Relaxed structures: LaNiSiN

Films of LaNiSiN with (100) faces were cut to different thicknesses. Each has the bulk's composition, and bare surfaces. Indices refer to the conventional cell of the ordered crystal (P4/nmm). The in-plane lattice was held at the bulk's, and all atoms relaxed.

The (100) surface of LaNiSiN (P4/nmm), 3.8 Å film, relaxed in r2SCAN:
8
Lattice="3.827 0 0 0 8.3257 0 0 0 14.8956" pbc="T T F"
Si 1.914 6.978 6.392
La 1.914 2.819 6.635
Ni 0 8.021 6.767
N 1.914 5.259 6.931
N 0 3.066 7.965
Ni 1.914 0.304 8.129
La 0 5.506 8.26
Si 0 1.348 8.503

The (100) surface of LaNiSiN (P4/nmm), 3.8 Å film, relaxed in PBEsol:
8
Lattice="3.7912 0 0 0 8.2947 0 0 0 14.8956" pbc="T T F"
Si 1.896 6.947 6.382
La 1.896 2.803 6.654
Ni 0 8.011 6.758
N 1.896 5.219 6.906
N 0 3.075 7.989
Ni 1.896 0.284 8.137
La 0 5.491 8.241
Si 0 1.348 8.514

The (100) surface of LaNiSiN (P4/nmm), 3.8 Å film, relaxed in r2SCAN+rVV10:
8
Lattice="3.8135 0 0 0 8.3146 0 0 0 14.8956" pbc="T T F"
Si 1.907 6.968 6.388
La 1.907 2.814 6.632
Ni 0 8.019 6.764
N 1.907 5.251 6.924
N 0 3.064 7.972
Ni 1.907 0.295 8.132
La 0 5.501 8.264
Si 0 1.347 8.507

The (100) surface of LaNiSiN (P4/nmm), 5.7 Å film, relaxed in r2SCAN:
12
Lattice="3.827 0 0 0 8.3257 0 0 0 16.7913" pbc="T T F"
Si 1.914 6.988 6.387
La 1.914 2.995 6.574
N 1.914 5.265 6.671
Ni 0 8.139 6.723
Ni 1.914 0.104 8.396
Si 0 1.291 8.396
N 0 3.079 8.396
La 0 5.582 8.396
N 1.914 5.265 10.121
Ni 0 8.139 10.068
La 1.914 2.995 10.217
Si 1.914 6.988 10.404

The (100) surface of LaNiSiN (P4/nmm), 5.7 Å film, relaxed in PBEsol:
12
Lattice="3.7912 0 0 0 8.2947 0 0 0 16.7913" pbc="T T F"
Si 1.896 6.958 6.398
La 1.896 2.976 6.6
N 1.896 5.234 6.686
Ni 0 8.121 6.721
Ni 1.896 0.096 8.396
Si 0 1.295 8.396
N 0 3.086 8.396
La 0 5.562 8.396
N 1.896 5.234 10.105
Ni 0 8.121 10.071
La 1.896 2.976 10.191
Si 1.896 6.958 10.393

The (100) surface of LaNiSiN (P4/nmm), 5.7 Å film, relaxed in r2SCAN+rVV10:
12
Lattice="3.8135 0 0 0 8.3146 0 0 0 16.7913" pbc="T T F"
Si 1.907 6.979 6.384
La 1.907 2.986 6.575
N 1.907 5.258 6.672
Ni 0 8.134 6.721
Ni 1.907 0.099 8.396
Si 0 1.29 8.396
N 0 3.076 8.396
La 0 5.576 8.396
N 1.907 5.258 10.119
Ni 0 8.134 10.07
La 1.907 2.986 10.217
Si 1.907 6.979 10.407

The (100) surface of LaNiSiN (P4/nmm), 7.6 Å film, relaxed in r2SCAN:
16
Lattice="3.827 0 0 0 8.3257 0 0 0 18.6869" pbc="T T F"
Si 1.914 6.93 6.401
La 1.914 2.862 6.596
Ni 0 8.041 6.686
N 1.914 5.199 6.76
N 0 2.981 8.155
La 0 5.53 8.315
Si 0 1.193 8.376
Ni 1.914 8.313 8.377
Ni 0 0.012 10.31
Si 1.914 7.133 10.31
La 1.914 2.796 10.372
N 1.914 5.344 10.532
N 0 3.127 11.927
Ni 1.914 0.285 12
La 0 5.464 12.091
Si 0 1.395 12.285

The (100) surface of LaNiSiN (P4/nmm), 7.6 Å film, relaxed in PBEsol:
16
Lattice="3.7912 0 0 0 8.2947 0 0 0 18.6869" pbc="T T F"
Si 1.896 6.9 6.416
La 1.896 2.849 6.627
Ni 0 8.031 6.69
N 1.896 5.168 6.78
N 0 2.992 8.176
La 0 5.506 8.332
Si 0 1.201 8.39
Ni 1.896 8.282 8.378
Ni 0 0.013 10.309
Si 1.896 7.094 10.297
La 1.896 2.788 10.355
N 1.896 5.303 10.511
N 0 3.127 11.907
Ni 1.896 0.264 11.997
La 0 5.445 12.06
Si 0 1.395 12.27

The (100) surface of LaNiSiN (P4/nmm), 7.6 Å film, relaxed in r2SCAN+rVV10:
16
Lattice="3.8135 0 0 0 8.3146 0 0 0 18.6869" pbc="T T F"
Si 1.907 6.921 6.402
La 1.907 2.858 6.596
Ni 0 8.039 6.688
N 1.907 5.191 6.761
N 0 2.981 8.167
La 0 5.522 8.325
Si 0 1.194 8.38
Ni 1.907 8.301 8.379
Ni 0 0.013 10.308
Si 1.907 7.12 10.307
La 1.907 2.792 10.361
N 1.907 5.333 10.52
N 0 3.123 11.926
Ni 1.907 0.275 11.998
La 0 5.456 12.091
Si 0 1.394 12.285

The (100) surface of LaNiSiN (P4/nmm), 9.5 Å film, relaxed in r2SCAN:
20
Lattice="3.827 0 0 0 8.3257 0 0 0 20.5825" pbc="T T F"
Si 1.914 6.965 6.391
La 1.914 2.953 6.59
N 1.914 5.241 6.695
Ni 0 8.089 6.7
N 0 3.039 8.196
Ni 1.914 0.06 8.365
Si 0 1.263 8.383
La 0 5.568 8.357
Ni 0 0.075 10.291
La 1.914 2.863 10.291
N 1.914 5.371 10.291
Si 1.914 7.14 10.291
Ni 1.914 0.06 12.218
Si 0 1.263 12.199
La 0 5.568 12.225
N 0 3.039 12.387
N 1.914 5.241 13.888
Ni 0 8.089 13.882
La 1.914 2.953 13.993
Si 1.914 6.965 14.192

The (100) surface of LaNiSiN (P4/nmm), 9.5 Å film, relaxed in PBEsol:
20
Lattice="3.7912 0 0 0 8.2947 0 0 0 20.5825" pbc="T T F"
Si 1.896 6.934 6.417
La 1.896 2.932 6.636
N 1.896 5.209 6.729
Ni 0 8.078 6.714
N 0 3.048 8.239
Ni 1.896 0.055 8.377
Si 0 1.268 8.404
La 0 5.542 8.378
Ni 0 0.065 10.291
La 1.896 2.87 10.291
N 1.896 5.334 10.291
Si 1.896 7.103 10.291
Ni 1.896 0.055 12.205
Si 0 1.268 12.178
La 0 5.542 12.204
N 0 3.048 12.343
La 1.896 2.932 13.947
N 1.896 5.209 13.854
Ni 0 8.078 13.868
Si 1.896 6.934 14.165

The (100) surface of LaNiSiN (P4/nmm), 9.5 Å film, relaxed in r2SCAN+rVV10:
20
Lattice="3.8135 0 0 0 8.3146 0 0 0 20.5825" pbc="T T F"
Si 1.907 6.956 6.393
La 1.907 2.945 6.594
N 1.907 5.233 6.699
Ni 0 8.086 6.704
N 0 3.038 8.211
Ni 1.907 0.057 8.37
Si 0 1.262 8.389
La 0 5.56 8.363
Ni 0 0.073 10.291
La 1.907 2.862 10.291
N 1.907 5.36 10.291
Si 1.907 7.129 10.291
Ni 1.907 0.057 12.213
Si 0 1.262 12.193
La 0 5.56 12.219
N 0 3.038 12.371
N 1.907 5.233 13.883
Ni 0 8.086 13.878
La 1.907 2.945 13.988
Si 1.907 6.956 14.189
